Relaxed structures from a DFT study of the hcp Ru(0001) / fcc Rh(111) junction

They can include metastable forms and reference structures, such as a clean host or a free molecule. Learned potentials proposed many of the starting structures, and made any amorphous part.

The stack (Rh35Ru35), relaxed in r2SCAN under constraints:
70
Lattice="7.1325 0 0 -3.5663 6.1769 0 0 0 33" pbc="T T F"
Ru 3.057 0.588 6.5
Ru 0.509 1.471 6.5
Ru 5.095 2.353 6.5
Ru 2.547 3.236 6.5
Ru 0 4.118 6.5
Ru -2.547 5 6.5
Ru 2.038 5.883 6.5
Ru 0 0 8.635
Ru 4.585 0.882 8.635
Ru 2.038 1.765 8.635
Ru -0.509 2.647 8.635
Ru 4.076 3.53 8.635
Ru 1.528 4.412 8.635
Ru -1.019 5.295 8.635
Ru 3.057 0.583 10.765
Ru 0.51 1.467 10.764
Ru 5.095 2.35 10.764
Ru 2.548 3.233 10.757
Ru -0.002 4.116 10.765
Ru -2.545 4.998 10.765
Ru 2.038 5.88 10.765
Ru 0.003 0.001 12.915
Ru 4.584 0.873 12.915
Ru 2.035 1.762 12.91
Ru -0.518 2.646 12.915
Ru 4.075 3.526 12.911
Ru 1.527 4.41 12.912
Ru -1.021 5.292 12.932
Ru 3.04 0.581 15.027
Ru 0.515 1.484 15.017
Ru 5.073 2.348 15.017
Ru 2.546 3.23 14.993
Ru -0.001 4.127 15.028
Ru -2.539 4.987 15.028
Ru 2.044 5.863 15.017
Rh 0.007 0.008 17.121
Rh 4.581 0.855 17.123
Rh -0.536 2.649 17.125
Rh 2.016 1.772 17.169
Rh 4.072 3.507 17.168
Rh 1.541 4.412 17.164
Rh -1.024 5.29 17.226
Rh 2.571 3.238 19.424
Rh 2.057 0.573 19.504
Rh 4.62 1.495 19.544
Rh 0.045 2.336 19.544
Rh -1.995 4.118 19.5
Rh 0.524 5.019 19.501
Rh 3.062 5.88 19.547
Rh 5.109 0.01 21.695
Rh 0.537 0.868 21.697
Rh 3.08 1.769 21.689
Rh -1.486 2.657 21.696
Rh 1.05 3.536 21.688
Rh 3.594 4.408 21.688
Rh -0.992 5.296 21.71
Rh 3.592 0.298 23.861
Rh 6.139 1.18 23.861
Rh 1.554 2.062 23.861
Rh 4.101 2.945 23.861
Rh -0.484 3.827 23.861
Rh 2.063 4.71 23.861
Rh -2.522 5.592 23.861
Rh 2.063 0.592 26.051
Rh 4.611 1.474 26.051
Rh 0.026 2.357 26.051
Rh 2.573 3.239 26.051
Rh -2.012 4.121 26.051
Rh 0.535 5.004 26.051
Rh 3.082 5.886 26.051

The stack (Rh35Ru35), relaxed in r2SCAN under constraints:
70
Lattice="7.1325 0 0 -3.5663 6.1769 0 0 0 33" pbc="T T F"
Ru 3.057 0.588 6.5
Ru 0.509 1.471 6.5
Ru 5.095 2.353 6.5
Ru 2.547 3.236 6.5
Ru 0 4.118 6.5
Ru -2.547 5 6.5
Ru 2.038 5.883 6.5
Ru 0 0 8.635
Ru 4.585 0.882 8.635
Ru 2.038 1.765 8.635
Ru -0.509 2.647 8.635
Ru 4.076 3.53 8.635
Ru 1.528 4.412 8.635
Ru -1.019 5.295 8.635
Ru 3.06 0.588 10.766
Ru 0.512 1.47 10.764
Ru 5.096 2.349 10.766
Ru 2.549 3.233 10.765
Ru 0.001 4.116 10.765
Ru -2.545 4.998 10.758
Ru 2.038 5.882 10.763
Ru 0.002 0.001 12.909
Ru 4.586 0.881 12.93
Ru 2.042 1.768 12.919
Ru -0.506 2.642 12.914
Ru 4.076 3.527 12.913
Ru 1.524 4.416 12.914
Ru -1.02 5.292 12.914
Ru 3.06 0.584 15.032
Ru 0.526 1.453 15.02
Ru 5.086 2.34 15.026
Ru 2.555 3.25 15.016
Ru -0.012 4.122 15.017
Ru -2.557 5 14.997
Ru 2.05 5.897 15.023
Rh 2.064 1.789 17.147
Rh -0.504 2.64 17.114
Rh 1.508 4.428 17.124
Rh -1.038 5.269 17.149
Rh 0.025 0.01 17.197
Rh 4.582 0.872 17.212
Rh 4.064 3.513 17.159
Rh -2.662 4.819 19.435
Rh 5.968 0.4 19.51
Rh 1.359 1.255 19.528
Rh 3.929 2.162 19.48
Rh 1.915 3.895 19.539
Rh -0.095 5.693 19.51
Rh -0.641 3.05 19.554
Rh 4.455 0.695 21.707
Rh -0.144 1.576 21.698
Rh 2.415 2.435 21.696
Rh 4.957 3.34 21.689
Rh 0.39 4.222 21.693
Rh 2.93 5.097 21.687
Rh -1.651 5.978 21.689
Rh 0.378 0.102 23.86
Rh 2.926 0.984 23.86
Rh 5.473 1.867 23.86
Rh 0.888 2.749 23.86
Rh 3.435 3.631 23.86
Rh -1.15 4.514 23.86
Rh 1.397 5.396 23.86
Rh 5.983 0.396 26.051
Rh 1.397 1.278 26.051
Rh 3.945 2.161 26.051
Rh -0.64 3.043 26.051
Rh 1.907 3.926 26.051
Rh -2.678 4.808 26.051
Rh -0.131 5.69 26.051

The stack (Rh35Ru35), relaxed in r2SCAN under constraints:
70
Lattice="7.1325 0 0 -3.5663 6.1769 0 0 0 33" pbc="T T F"
Ru 3.057 0.588 6.5
Ru 0.509 1.471 6.5
Ru 5.095 2.353 6.5
Ru 2.547 3.236 6.5
Ru 0 4.118 6.5
Ru -2.547 5 6.5
Ru 2.038 5.883 6.5
Ru 0 0 8.635
Ru 4.585 0.882 8.635
Ru 2.038 1.765 8.635
Ru -0.509 2.647 8.635
Ru 4.076 3.53 8.635
Ru 1.528 4.412 8.635
Ru -1.019 5.295 8.635
Ru 3.058 0.583 10.762
Ru 0.51 1.468 10.765
Ru 5.098 2.35 10.76
Ru 2.548 3.233 10.761
Ru 0.001 4.115 10.767
Ru -2.544 4.998 10.765
Ru 2.039 5.877 10.765
Ru 4.585 0.875 12.912
Ru 2.036 1.765 12.912
Ru -0.512 2.643 12.919
Ru 4.081 3.527 12.909
Ru 1.53 4.406 12.923
Ru -1.016 5.294 12.923
Ru -3.563 6.172 12.912
Ru 3.055 0.597 15.015
Ru 0.507 1.482 15.019
Ru 5.081 2.341 15.008
Ru 2.565 3.232 15.01
Ru 0 4.114 15.033
Ru -2.528 4.983 15.022
Ru 2.029 5.864 15.019
Rh 3.569 6.171 17.104
Rh 4.572 0.83 17.157
Rh 2.008 1.795 17.154
Rh -0.537 2.627 17.151
Rh 4.121 3.529 17.185
Rh 1.545 4.389 17.17
Rh -1.003 5.319 17.173
Rh 2.458 0.904 19.507
Rh 5.022 1.867 19.475
Rh 0.453 2.705 19.513
Rh 2.92 3.604 19.485
Rh -1.661 4.448 19.512
Rh 0.902 5.395 19.487
Rh 7.031 0.068 19.555
Rh 5.501 0.369 21.687
Rh 0.931 1.237 21.69
Rh 3.469 2.123 21.678
Rh -1.102 3.006 21.693
Rh 1.426 3.901 21.696
Rh 3.966 4.768 21.692
Rh -0.612 5.64 21.698
Rh 3.977 0.653 23.857
Rh -0.608 1.536 23.857
Rh 1.939 2.418 23.857
Rh 4.486 3.3 23.857
Rh -0.099 4.183 23.857
Rh 2.448 5.065 23.857
Rh -2.137 5.948 23.857
Rh 7.034 0.065 26.047
Rh 2.448 0.947 26.047
Rh 4.996 1.83 26.047
Rh 0.411 2.712 26.047
Rh 2.958 3.595 26.047
Rh -1.627 4.477 26.047
Rh 0.92 5.359 26.047

The stack (Rh35Ru35), relaxed in r2SCAN under constraints:
70
Lattice="7.1325 0 0 -3.5663 6.1769 0 0 0 33" pbc="T T F"
Ru 3.057 0.588 6.5
Ru 0.509 1.471 6.5
Ru 5.095 2.353 6.5
Ru 2.547 3.236 6.5
Ru 0 4.118 6.5
Ru -2.547 5 6.5
Ru 2.038 5.883 6.5
Ru 0 0 8.635
Ru 4.585 0.882 8.635
Ru 2.038 1.765 8.635
Ru -0.509 2.647 8.635
Ru 4.076 3.53 8.635
Ru 1.528 4.412 8.635
Ru -1.019 5.295 8.635
Ru 3.058 0.586 10.762
Ru 0.51 1.467 10.767
Ru 5.096 2.351 10.764
Ru 2.548 3.232 10.762
Ru 0.001 4.114 10.763
Ru -2.549 4.998 10.762
Ru 2.04 5.879 10.762
Ru 4.59 0.879 12.896
Ru 2.042 1.767 12.905
Ru -0.511 2.648 12.9
Ru 4.075 3.53 12.906
Ru 1.529 4.408 12.899
Ru -1.023 5.294 12.894
Ru 3.566 6.174 12.905
Ru 3.074 0.574 15.014
Ru 0.518 1.471 15.035
Ru 5.096 2.335 15.039
Ru 2.539 3.232 15.049
Ru -0.014 4.138 15.023
Ru -2.535 5.016 15.045
Ru 2.02 5.865 15.032
Rh 1.558 0.33 17.196
Rh 6.127 1.154 17.167
Rh 3.563 2.064 17.214
Rh 0.994 2.962 17.177
Rh -1.57 3.794 17.207
Rh 3.093 4.7 17.25
Rh 0.513 5.571 17.261
Rh 3.445 0.709 19.521
Rh 3.985 3.372 19.491
Rh -0.569 4.244 19.545
Rh 6.01 1.619 19.604
Rh 1.447 2.443 19.592
Rh 1.915 5.135 19.556
Rh -2.703 5.979 19.578
Rh 6.506 0.13 21.746
Rh 1.932 0.985 21.744
Rh 4.473 1.887 21.735
Rh -0.093 2.774 21.745
Rh 2.444 3.65 21.732
Rh -2.134 4.529 21.732
Rh 0.403 5.421 21.752
Rh 4.988 0.417 23.907
Rh 0.403 1.299 23.907
Rh 2.95 2.182 23.907
Rh -1.635 3.064 23.907
Rh 0.912 3.946 23.907
Rh 3.46 4.829 23.907
Rh -1.125 5.711 23.907
Rh 3.46 0.711 26.097
Rh 6.007 1.593 26.097
Rh 1.422 2.476 26.097
Rh 3.969 3.358 26.097
Rh -0.616 4.241 26.097
Rh 1.931 5.123 26.097
Rh -2.654 6.005 26.097

The stack (Rh35Ru35), relaxed in r2SCAN under constraints:
70
Lattice="7.1325 0 0 -3.5663 6.1769 0 0 0 33" pbc="T T F"
Ru 3.057 0.588 6.5
Ru 0.509 1.471 6.5
Ru 5.095 2.353 6.5
Ru 2.547 3.236 6.5
Ru 0 4.118 6.5
Ru -2.547 5 6.5
Ru 2.038 5.883 6.5
Ru 0 0 8.635
Ru 4.585 0.882 8.635
Ru 2.038 1.765 8.635
Ru -0.509 2.647 8.635
Ru 4.076 3.53 8.635
Ru 1.528 4.412 8.635
Ru -1.019 5.295 8.635
Ru 3.057 0.588 10.777
Ru 0.506 1.471 10.766
Ru 5.091 2.348 10.773
Ru 2.553 3.232 10.781
Ru 0.002 4.114 10.764
Ru -2.543 5.003 10.765
Ru 2.042 5.874 10.764
Ru 0.007 0.001 12.922
Ru 4.582 0.869 12.918
Ru 2.034 1.771 12.926
Ru -0.519 2.663 12.901
Ru 4.084 3.538 12.928
Ru 1.517 4.394 12.909
Ru -1.004 5.283 12.894
Ru 3.063 0.616 15.001
Ru 0.494 1.491 14.977
Ru 5.031 2.324 15.004
Ru 2.591 3.204 15.036
Ru -2.519 5.03 14.997
Ru 2.041 5.857 14.97
Ru 0.004 4.094 15.071
Rh 3.496 1.917 17.262
Rh -1.03 2.778 17.292
Rh 1.437 3.701 17.321
Rh -0.629 5.425 17.273
Rh 5.521 0.173 17.374
Rh 0.969 0.984 17.371
Rh 3.943 4.516 17.36
Rh 3.981 0.428 19.512
Rh -0.575 1.319 19.524
Rh 1.961 2.199 19.509
Rh 4.52 3.068 19.508
Rh -0.083 3.965 19.534
Rh 2.451 4.852 19.525
Rh -2.12 5.701 19.527
Rh 2.465 0.725 21.714
Rh 5.015 1.606 21.711
Rh 0.435 2.492 21.723
Rh 2.981 3.37 21.709
Rh -1.607 4.25 21.73
Rh 0.938 5.14 21.726
Rh 3.486 6.018 21.721
Rh 5.525 0.137 23.886
Rh 0.94 1.019 23.886
Rh 3.487 1.901 23.886
Rh -1.098 2.784 23.886
Rh 1.449 3.666 23.886
Rh 3.996 4.549 23.886
Rh -0.589 5.431 23.886
Rh 3.996 0.431 26.076
Rh -0.589 1.313 26.076
Rh 1.959 2.196 26.076
Rh 4.506 3.078 26.076
Rh -0.079 3.96 26.076
Rh 2.468 4.843 26.076
Rh -2.117 5.725 26.076

One of the parted halves (Ru35), relaxed in r2SCAN with the first 14 atoms held:
35
Lattice="7.1325 0 0 -3.5663 6.1769 0 0 0 33" pbc="T T F"
Ru 3.057 0.588 6.5
Ru 0.509 1.471 6.5
Ru 5.095 2.353 6.5
Ru 2.547 3.236 6.5
Ru 0 4.118 6.5
Ru -2.547 5 6.5
Ru 2.038 5.883 6.5
Ru 0 0 8.635
Ru 4.585 0.882 8.635
Ru 2.038 1.765 8.635
Ru -0.509 2.647 8.635
Ru 4.076 3.53 8.635
Ru 1.528 4.412 8.635
Ru -1.019 5.295 8.635
Ru 3.06 0.585 10.77
Ru 0.513 1.467 10.769
Ru 5.098 2.35 10.769
Ru 2.551 3.232 10.77
Ru 0.003 4.115 10.77
Ru -2.544 4.997 10.77
Ru 2.041 5.88 10.77
Ru 0 0 12.921
Ru 4.585 0.883 12.921
Ru 2.038 1.765 12.921
Ru -0.509 2.647 12.921
Ru 4.076 3.53 12.921
Ru 1.528 4.412 12.922
Ru -1.019 5.295 12.921
Ru 3.058 0.587 14.977
Ru 0.511 1.47 14.977
Ru 5.096 2.352 14.977
Ru 2.549 3.235 14.977
Ru 0.001 4.117 14.977
Ru -2.546 5 14.977
Ru 2.039 5.882 14.977

One of the parted halves (Rh35), relaxed in r2SCAN with the first 14 atoms held:
35
Lattice="7.1325 0 0 -3.5663 6.1769 0 0 0 33" pbc="T T F"
Rh 3.977 0.653 23.857
Rh -0.608 1.536 23.857
Rh 1.939 2.418 23.857
Rh 4.486 3.3 23.857
Rh -0.099 4.183 23.857
Rh 2.448 5.065 23.857
Rh -2.137 5.948 23.857
Rh 7.034 0.065 26.047
Rh 2.448 0.947 26.047
Rh 4.996 1.83 26.047
Rh 0.411 2.712 26.047
Rh 2.958 3.595 26.047
Rh -1.627 4.477 26.047
Rh 0.92 5.359 26.047
Rh 3.976 0.654 17.343
Rh -0.61 1.537 17.343
Rh 1.937 2.419 17.342
Rh 4.485 3.301 17.343
Rh -0.099 4.184 17.343
Rh 2.448 5.066 17.343
Rh -2.138 5.949 17.344
Rh 7.033 0.061 19.488
Rh 2.448 0.943 19.489
Rh 4.995 1.826 19.49
Rh 0.41 2.709 19.489
Rh 2.957 3.591 19.49
Rh -1.628 4.473 19.489
Rh 0.919 5.355 19.49
Rh 5.505 0.357 21.676
Rh 0.92 1.239 21.676
Rh 3.467 2.122 21.676
Rh -1.118 3.004 21.676
Rh 1.429 3.887 21.676
Rh 3.976 4.769 21.677
Rh -0.609 5.651 21.677
